Relaxed structures: K2MgGeSe4

In K2MgGeSe4, a fraction x of the Se atoms was replaced by S. Every composition used one cell of 8 atoms with 4 of these sites, and the atoms and the lattice relaxed.

K2MgGeSe4 (I-42m), relaxed in rev-vdW-DF2 (VASP):
{"group": "I-42m", "cell": {"a": 7.992, "c": 6.686}, "sites": [["Ge", "2b", 0, 0, 0.5], ["K", "4c", 0, 0.5, 0], ["Mg", "2a", 0, 0, 0], ["Se", "8i", 0.1661, 0.1661, 0.7262]]}

K2MgGeSe4 (I-42m), relaxed in r2SCAN+rVV10 (VASP):
{"group": "I-42m", "cell": {"a": 7.981, "c": 6.638}, "sites": [["Ge", "2b", 0, 0, 0.5], ["K", "4c", 0, 0.5, 0], ["Mg", "2a", 0, 0, 0], ["Se", "8i", 0.1644, 0.1644, 0.2748]]}

K2MgGeSe4 (I-42m), relaxed in MS-B86bl (VASP):
{"group": "I-42m", "cell": {"a": 8.312, "c": 6.8}, "sites": [["Ge", "2b", 0, 0, 0.5], ["K", "4c", 0, 0.5, 0], ["Mg", "2a", 0, 0, 0], ["Se", "8i", 0.1576, 0.1576, 0.2769]]}

K2MgGeSe4 (I-42m), relaxed in vdW-DF2 (SIESTA):
{"group": "I-42m", "cell": {"a": 8.269, "c": 6.923}, "sites": [["Ge", "2b", 0, 0, 0.5], ["K", "4c", 0, 0.5, 0], ["Mg", "2a", 0, 0, 0], ["Se", "8i", 0.1649, 0.1649, 0.7304]]}

K2MgGeSe3S (Cm), relaxed in PBEsol (our DFT code):
{"group": "Cm", "cell": {"a": 6.582, "b": 11.076, "c": 6.478, "beta": 120.21}, "sites": [["Ge", "2a", 0.0021, 0.5, 0.998], ["K", "4b", 0.2533, 0.2449, 0.4989], ["Mg", "2a", 0.4887, 0.5, 0.9884], ["S", "2a", 0.0636, 0.5, 0.6864], ["Se", "2a", 0.3908, 0.5, 0.3334], ["Se", "4b", 0.2741, 0.1673, 0.998]]}

K2MgGeSe3S (Cm), relaxed in r2SCAN+rVV10 (VASP):
{"group": "Cm", "cell": {"a": 6.573, "b": 11.158, "c": 6.488, "beta": 120.18}, "sites": [["Ge", "2a", 0.498, 0, 0.0026], ["K", "4b", 0.2467, 0.2542, 0.5007], ["Mg", "2a", 0.011, 0, 0.011], ["S", "2a", 0.4352, 0, 0.3125], ["Se", "2a", 0.1093, 0, 0.6689], ["Se", "4b", 0.2267, 0.3346, 0.0019]]}

K2MgGeSe3S (Cm), relaxed in MS-B86bl (VASP):
{"group": "Cm", "cell": {"a": 6.71, "b": 11.622, "c": 6.718, "beta": 119.62}, "sites": [["Ge", "2a", 0.0047, 0.5, 0.9992], ["K", "4b", 0.2511, 0.2422, 0.4971], ["Mg", "2a", 0.489, 0.5, 0.9894], ["S", "2a", 0.0706, 0.5, 0.7025], ["Se", "2a", 0.383, 0.5, 0.32], ["Se", "4b", 0.2752, 0.1585, 0.9973]]}

K2MgGeSe3S (Cm), relaxed in vdW-DF2 (SIESTA):
{"group": "Cm", "cell": {"a": 6.841, "b": 11.588, "c": 6.7, "beta": 120.35}, "sites": [["Ge", "2a", 0.4981, 0, 0.0025], ["K", "4b", 0.2454, 0.2554, 0.5006], ["Mg", "2a", 0.0115, 0, 0.011], ["S", "2a", 0.4302, 0, 0.3137], ["Se", "2a", 0.1043, 0, 0.6664], ["Se", "4b", 0.2325, 0.3346, 0.0025]]}

K2MgGeSe2S2 (C2), relaxed in PBEsol (our DFT code):
{"group": "C2", "cell": {"a": 10.093, "b": 7.811, "c": 6.513, "beta": 129.47}, "sites": [["Ge", "2b", 0, 0.0018, 0.5], ["K", "2a", 0, 0.5099, 0], ["K", "2b", 0, 0.4919, 0.5], ["Mg", "2a", 0, 0.0125, 0], ["S", "4c", 0.1576, 0.1592, 0.4363], ["Se", "4c", 0.1691, 0.8327, 0.8934]]}

K2MgGeSe2S2 (C2), relaxed in rev-vdW-DF2 (VASP):
{"group": "C2", "cell": {"a": 10.153, "b": 7.853, "c": 6.544, "beta": 129.48}, "sites": [["Ge", "2b", 0, 0.0024, 0.5], ["K", "2a", 0, 0.5083, 0], ["K", "2b", 0, 0.4927, 0.5], ["Mg", "2a", 0, 0.0122, 0], ["S", "4c", 0.1576, 0.1594, 0.435], ["Se", "4c", 0.169, 0.8327, 0.8952]]}

K2MgGeSe2S2 (C2), relaxed in r2SCAN+rVV10 (VASP):
{"group": "C2", "cell": {"a": 10.127, "b": 7.843, "c": 6.5, "beta": 129.38}, "sites": [["Ge", "2b", 0, 0.0025, 0.5], ["K", "2a", 0, 0.5076, 0], ["K", "2b", 0, 0.493, 0.5], ["Mg", "2a", 0, 0.0116, 0], ["S", "4c", 0.1566, 0.1584, 0.4346], ["Se", "4c", 0.1674, 0.8343, 0.8929]]}

K2MgGeSe2S2 (C2), relaxed in vdW-DF2 (SIESTA):
{"group": "C2", "cell": {"a": 10.479, "b": 8.107, "c": 6.756, "beta": 129.46}, "sites": [["Ge", "2b", 0, 0.0028, 0.5], ["K", "2a", 0, 0.5088, 0], ["K", "2b", 0, 0.4914, 0.5], ["Mg", "2a", 0, 0.0111, 0], ["S", "4c", 0.1565, 0.159, 0.4286], ["Se", "4c", 0.1684, 0.8339, 0.8978]]}

K2MgGeSeS3 (Cm), relaxed in PBEsol (our DFT code):
{"group": "Cm", "cell": {"a": 6.451, "b": 11.024, "c": 6.257, "beta": 120.27}, "sites": [["Ge", "2a", 0.0051, 0.5, 0.001], ["K", "4b", 0.2499, 0.2548, 0.5011], ["Mg", "2a", 0.0029, 0, 0.0143], ["S", "2a", 0.4397, 0, 0.3212], ["S", "4b", 0.2231, 0.3412, 0.0011], ["Se", "2a", 0.1063, 0, 0.6591]]}

K2MgGeSeS3 (Cm), relaxed in r2SCAN+rVV10 (VASP):
{"group": "Cm", "cell": {"a": 6.436, "b": 11.022, "c": 6.302, "beta": 120.16}, "sites": [["Ge", "2a", 0.0053, 0.5, 0.002], ["K", "4b", 0.2505, 0.2536, 0.5002], ["Mg", "2a", 0.002, 0, 0.0128], ["S", "2a", 0.4373, 0, 0.3183], ["S", "4b", 0.2237, 0.3416, 0.0014], ["Se", "2a", 0.1068, 0, 0.6637]]}

K2MgGeSeS3 (Cm), relaxed in MS-B86bl (VASP):
{"group": "Cm", "cell": {"a": 6.561, "b": 11.464, "c": 6.51, "beta": 119.47}, "sites": [["Ge", "2a", 0.0058, 0.5, 0.0005], ["K", "4b", 0.2492, 0.2573, 0.5023], ["Mg", "2a", 0.0024, 0, 0.0126], ["S", "2a", 0.4318, 0, 0.3032], ["S", "4b", 0.2226, 0.3482, 0.0022], ["Se", "2a", 0.1163, 0, 0.6747]]}

K2MgGeSeS3 (Cm), relaxed in vdW-DF2 (SIESTA):
{"group": "Cm", "cell": {"a": 6.68, "b": 11.345, "c": 6.53, "beta": 120.18}, "sites": [["Ge", "2a", 0.4942, 0, 0.997], ["K", "4b", 0.2498, 0.2461, 0.5006], ["Mg", "2a", 0.499, 0.5, 0.9886], ["S", "2a", 0.0687, 0.5, 0.6816], ["S", "4b", 0.2706, 0.1593, 0.9976], ["Se", "2a", 0.3972, 0.5, 0.3365]]}

K2MgGeS4 (I-42m), relaxed in rev-vdW-DF2 (VASP):
{"group": "I-42m", "cell": {"a": 7.666, "c": 6.404}, "sites": [["Ge", "2b", 0, 0, 0.5], ["K", "4c", 0, 0.5, 0], ["Mg", "2a", 0, 0, 0], ["S", "8i", 0.1612, 0.1612, 0.2767]]}

K2MgGeS4 (I-42m), relaxed in r2SCAN+rVV10 (VASP):
{"group": "I-42m", "cell": {"a": 7.66, "c": 6.365}, "sites": [["Ge", "2b", 0, 0, 0.5], ["K", "4c", 0, 0.5, 0], ["Mg", "2a", 0, 0, 0], ["S", "8i", 0.1602, 0.1602, 0.2772]]}

K2MgGeS4 (I-42m), relaxed in MS-B86bl (VASP):
{"group": "I-42m", "cell": {"a": 7.979, "c": 6.497}, "sites": [["Ge", "2b", 0, 0, 0.5], ["K", "4c", 0, 0.5, 0], ["Mg", "2a", 0, 0, 0], ["S", "8i", 0.1533, 0.1533, 0.2797]]}

K2MgGeS4 (I-42m), relaxed in vdW-DF2 (SIESTA):
{"group": "I-42m", "cell": {"a": 7.899, "c": 6.598}, "sites": [["Ge", "2b", 0, 0, 0.5], ["K", "4c", 0, 0.5, 0], ["Mg", "2a", 0, 0, 0], ["S", "8i", 0.1607, 0.1607, 0.7278]]}
